Relaxed surfaces of Cu2HgSnTe4 (I-42m)

Miller indices refer to the conventional cell with roughly a = 6.2 Å, c = 12.3 Å. A slab's termination, or an adsorbate's site, needn't be the most stable one. Unless it was free, the lattice is the bulk crystal's, which may come from another functional.

A (112) slab (6 Cu, 3 Hg, 3 Sn and 12 Te atoms), relaxed in r2SCAN+rVV10 with the first 8 atoms held:
24
Lattice="7.5588 0 0 0 8.7968 0 0 0 22.4542" pbc="T T F"
Sn 4.999 0 10.717
Cu 1.22 2.199 10.717
Hg 4.999 4.398 10.717
Cu 1.22 6.598 10.717
Te 2.306 0 11.469
Te 2.282 4.398 11.503
Te 6.425 2.178 11.737
Te 6.425 6.618 11.737
Sn 0.124 4.398 6.476
Hg 0.166 0 7.762
Te 4.92 0 7.847
Cu 3.858 2.261 7.757
Te 5.128 4.398 7.84
Cu 3.858 6.535 7.757
Te 1.405 2.402 8.15
Te 1.405 6.395 8.15
Cu 6.179 2.198 14.298
Sn 2.378 4.398 14.313
Cu 6.179 6.599 14.298
Hg 2.256 0 14.416
Te 7.252 4.398 15.119
Te 7.149 0 15.152
Te 3.801 2.223 15.302
Te 3.801 6.573 15.302

A (102) slab (10 Cu, 5 Hg, 5 Sn and 20 Te atoms), relaxed in r2SCAN+rVV10:
40
Lattice="6.2203 0 0 0 17.4907 0 0 0 23.353" pbc="T T F"
Te 1.684 2.538 7.123
Te 1.46 6.551 7.056
Te 1.496 15.125 7.136
Sn 6.034 8.883 7.228
Te 1.721 10.942 7.426
Hg 0.521 0.189 7.744
Cu 0.326 4.491 7.923
Cu 0.406 13.006 7.976
Cu 2.904 2.193 9.323
Te 4.527 4.219 9.367
Hg 2.915 6.655 9.41
Te 4.548 12.846 9.353
Sn 3.071 15.247 9.409
Te 4.508 0.176 9.544
Cu 3.036 10.762 9.611
Te 4.686 8.832 9.74
Te 1.482 2.024 11.485
Cu 6.143 17.481 11.498
Te 1.47 10.688 11.631
Sn 6.096 4.321 11.677
Hg 6.165 13.066 11.677
Te 1.47 15.445 11.722
Te 1.482 6.618 11.868
Cu 6.143 8.651 11.855
Te 4.686 17.301 13.613
Cu 3.036 15.37 13.742
Te 4.508 8.466 13.809
Hg 2.915 1.988 13.943
Sn 3.071 10.885 13.944
Te 4.527 4.423 13.986
Cu 2.904 6.449 14.03
Te 4.548 13.286 14
Cu 0.326 4.151 15.43
Cu 0.406 13.127 15.377
Hg 0.521 8.453 15.609
Te 1.721 15.191 15.927
Sn 6.034 17.25 16.125
Te 1.684 6.104 16.23
Te 1.496 11.008 16.217
Te 1.46 2.091 16.297

A (101) slab (12 Cu, 6 Hg, 6 Sn and 24 Te atoms), relaxed in r2SCAN+rVV10 with the first 22 atoms held:
48
Lattice="7.5588 0 0 -2.44 11.3386 0 0 0 30.931" pbc="T T F"
Te 1.426 4.459 12.081
Te 3.985 10.128 12.081
Hg 4.999 1.155 12.69
Hg 0 6.825 12.69
Te 2.282 0.66 13.3
Te 4.841 6.329 13.3
Cu 1.22 2.862 14.078
Cu 3.779 8.531 14.078
Te 6.425 2.234 14.882
Te 1.426 7.904 14.882
Sn 4.999 4.568 15.465
Sn 0 10.237 15.465
Te 2.306 4.094 16.049
Te 4.866 9.763 16.049
Cu 6.219 0.605 16.853
Cu 1.22 6.274 16.853
Te -1.134 5.614 17.631
Te 1.426 11.283 17.631
Hg 2.44 2.311 18.241
Hg 4.999 7.98 18.241
Te -0.277 1.815 18.85
Te 2.282 7.485 18.85
Te 2.277 10.479 7.647
Te -0.013 5.222 7.659
Hg 7.108 0.079 8.229
Cu 4.146 1.166 8.991
Te 3.81 6.57 9.089
Cu -1.278 6.844 9.094
Te 1.595 1.254 9.407
Sn 0.039 3.649 9.808
Sn 2.539 8.823 10.019
Te 4.942 2.964 10.518
Te -0.223 8.627 10.502
Cu 3.749 5.193 11.237
Cu -1.243 10.846 11.293
Cu 6.361 4.059 19.682
Cu 1.266 9.707 19.672
Te 3.922 3.428 20.352
Te -1.131 9.073 20.437
Sn 2.29 5.618 20.95
Sn -0.021 0.16 21.094
Te 2.275 11.164 21.573
Te -0.233 5.014 21.84
Cu 5.883 7.055 21.803
Cu 2.986 1.742 21.917
Hg 2.84 8.85 22.715
Te 3.843 6.461 23.197
Te 1.07 1.169 23.339

A (001) slab (6 Cu, 3 Hg, 3 Sn and 12 Te atoms), relaxed in r2SCAN+rVV10:
24
Lattice="6.2203 0 0 0 6.2203 0 0 0 32.7219" pbc="T T F"
Te 1.754 1.452 8.436
Cu 0 3.11 8.425
Te 4.466 4.768 8.436
Hg 0 0 10.159
Sn 3.11 3.11 10.23
Te 4.67 1.566 11.966
Te 1.55 4.654 11.966
Cu 3.11 0 13.272
Cu 0 3.11 13.297
Te 1.544 1.538 14.608
Te 4.677 4.682 14.608
Sn 0 0 16.361
Hg 3.11 3.11 16.361
Te 4.677 1.538 18.114
Te 1.544 4.682 18.114
Cu 0 3.11 19.425
Cu 3.11 0 19.45
Te 1.55 1.566 20.756
Te 4.67 4.654 20.756
Sn 3.11 3.11 22.492
Hg 0 0 22.563
Te 4.466 1.452 24.286
Cu 0 3.11 24.297
Te 1.754 4.768 24.286

A (323) slab (14 Cu, 7 Hg, 7 Sn and 28 Te atoms), relaxed in r2SCAN+rVV10 with the first 21 atoms held:
56
Lattice="11.5982 0 0 -4.8484 12.8974 0 0 0 25.1466" pbc="T T F"
Te 0.991 8.304 10.599
Cu -2.385 12.393 10.718
Te -3.345 10.016 10.814
Sn 9.93 0.873 11.115
Te 4.359 11.085 11.402
Cu 5.799 2.25 11.513
Te -0.025 12.779 11.646
Hg 1.668 3.627 11.91
Te 0.913 0.915 12.189
Cu 9.135 5.004 12.308
Te 8.175 2.627 12.404
Sn 5.004 6.381 12.705
Te 4.281 3.695 12.992
Cu 0.873 7.758 13.103
Te -0.103 5.389 13.236
Hg -3.258 9.135 13.5
Te 7.585 6.423 13.779
Cu 4.209 10.512 13.898
Te 3.249 8.135 13.994
Sn 0.078 11.889 14.295
Te -0.645 9.203 14.582
Sn 3.345 2.61 7.383
Te 5.107 10.359 7.428
Te 2.515 11.505 7.523
Hg 6.873 12.406 7.89
Cu 7.635 0.957 8.237
Te -2.054 12.784 8.204
Te 10.008 1.785 8.461
Te 5.841 2.556 8.945
Cu -0.643 4.035 9.058
Sn -1.504 8.524 9.078
Te 1.827 4.359 9.167
Hg 6.758 5.12 9.317
Cu 2.646 6.656 9.72
Cu 5.884 9.797 9.826
Te 9.387 5.791 9.865
Te 5.059 7.278 10.019
Hg 1.749 11.064 10.227
Cu 0.836 0.491 14.708
Te 6.655 10.938 14.871
Te 2.679 12.16 15.221
Hg 8.261 2.287 15.251
Cu 4.175 3.029 15.461
Te 3.213 0.646 15.703
Sn -0.048 4.443 15.899
Te 10.824 1.787 16.208
Cu 7.471 5.773 16.242
Sn 4.803 9.455 16.461
Te 6.334 3.541 16.703
Cu -0.231 8.133 16.825
Cu 2.397 10.364 16.894
Te 2.446 4.073 17.071
Te -1.758 6.155 17.254
Hg 3.125 6.645 17.546
Te 5.904 7.185 17.69
Te 1.555 8.695 18.468

A (213) slab (10 Cu, 5 Hg, 5 Sn and 20 Te atoms), relaxed in r2SCAN+rVV10 with the first 14 atoms held:
40
Lattice="7.5588 0 0 2.5594 13.6714 0 0 0 25.6164" pbc="T T F"
Te 4.866 12.539 10.742
Hg 4.999 3.309 11.168
Te 6.425 0.9 11.571
Cu 1.22 5.432 11.743
Te 2.282 3.104 11.926
Sn 4.999 7.554 12.319
Te 6.425 5.185 12.733
Cu 8.779 9.677 12.894
Te 2.306 7.358 13.044
Hg 4.999 11.8 13.469
Te 6.425 9.39 13.873
Cu 6.219 0.251 14.045
Te 2.282 11.594 14.228
Sn 2.44 2.373 14.62
Sn 7.601 4.103 7.116
Te 7.857 13.542 7.31
Cu 3.751 1.731 7.831
Te 1.244 1.685 8.032
Te 4.93 3.905 8.389
Cu 3.746 6.019 8.891
Te 1.289 5.758 9.194
Hg 7.609 8.166 9.41
Te 4.812 8.194 9.526
Sn 7.554 12.826 9.895
Cu 3.807 10.425 10.02
Te 8.903 10.383 10.422
Cu 1.183 1.249 10.522
Te 6.427 13.64 15.073
Te 7.195 2.361 15.226
Cu 6.005 4.738 15.221
Hg 2.128 6.519 15.844
Te 3.748 4.169 16.244
Cu 6.187 8.621 16.318
Te 7.138 6.315 16.82
Sn 2.317 10.533 16.846
Cu 5.85 12.282 17.086
Hg 0.237 0.648 17.156
Te 3.838 8.294 17.292
Te 7.291 10.382 17.829
Te 3.782 12.313 18.547

A (110) slab (6 Cu, 3 Hg, 3 Sn and 12 Te atoms), relaxed in r2SCAN+rVV10 with the first 8 atoms held:
24
Lattice="7.5588 0 0 -2.44 7.1541 0 0 0 25.2969" pbc="T T F"
Sn 0 0 11.538
Te 2.693 0.751 11.538
Hg 2.559 3.577 11.538
Te 5.277 4.363 11.538
Cu 3.779 0 13.738
Te 6.133 1.02 13.717
Cu -1.22 3.577 13.738
Te 1.134 4.597 13.758
Sn 2.406 3.687 6.817
Te 2.883 0.86 7.106
Te 5.235 4.148 7.106
Hg -1.948 6.802 7.671
Te 6.154 1.005 9.331
Cu -1.193 3.589 9.332
Te 1.194 4.554 9.297
Cu 1.336 7.125 9.332
Te 2.579 0.787 15.855
Te 5.206 4.459 15.855
Sn 2.539 3.591 15.988
Hg 7.335 0.16 16.228
Cu -0.91 3.342 17.574
Cu 1.662 6.936 17.574
Te 1.214 4.54 18.211
Te 6.029 1.094 18.429

A (215) slab (12 Cu, 6 Hg, 6 Sn and 24 Te atoms), relaxed in r2SCAN+rVV10 with the first 19 atoms held:
48
Lattice="11.5982 0 0 -3.2582 11.1311 0 0 0 24.9287" pbc="T T F"
Sn 0 8.69 10.364
Te -2.581 9.763 10.419
Cu 2.463 5.106 10.825
Te 0.103 6.031 11.221
Hg 4.926 1.523 11.285
Te 2.313 2.604 11.367
Cu 4.131 9.071 11.746
Te 1.755 9.957 12.134
Sn 6.594 5.487 12.206
Te 4.013 6.56 12.262
Cu 9.057 1.904 12.667
Te 6.697 2.828 13.064
Hg 8.262 9.451 13.128
Te 5.649 10.532 13.209
Cu -0.873 5.868 13.588
Sn 1.59 2.285 14.049
Te 8.349 6.754 13.976
Te 10.607 3.358 14.104
Cu 0.795 9.832 14.509
Te 1.919 2.012 7.572
Te 0.553 9.08 7.663
Cu 3.814 0.478 7.938
Sn 8.544 0.63 7.95
Hg 2.905 7.589 8.211
Te 3.201 4.749 8.362
Te 5.938 1.679 8.633
Cu 5.569 4.143 8.73
Te 4.973 9.184 9.323
Te 7.344 5.733 9.444
Cu 7.252 8.229 9.585
Cu 0.915 1.177 9.739
Hg 9.765 4.442 9.98
Te 10.006 1.734 10.233
Te -1.55 10.733 14.871
Hg 3.201 6.148 15.026
Te 0.599 7.336 15.13
Cu 5.695 2.645 15.447
Te 3.284 3.469 15.888
Sn 4.792 10.116 15.866
Te 5.534 0.136 16.04
Cu 7.383 6.589 16.381
Hg 9.152 2.757 16.494
Te 4.979 7.492 16.748
Cu 8.491 10.239 16.731
Sn -1.238 6.031 16.987
Te 6.928 4.176 17.102
Te 9.765 0.306 17.637
Te 8.749 8.081 17.967
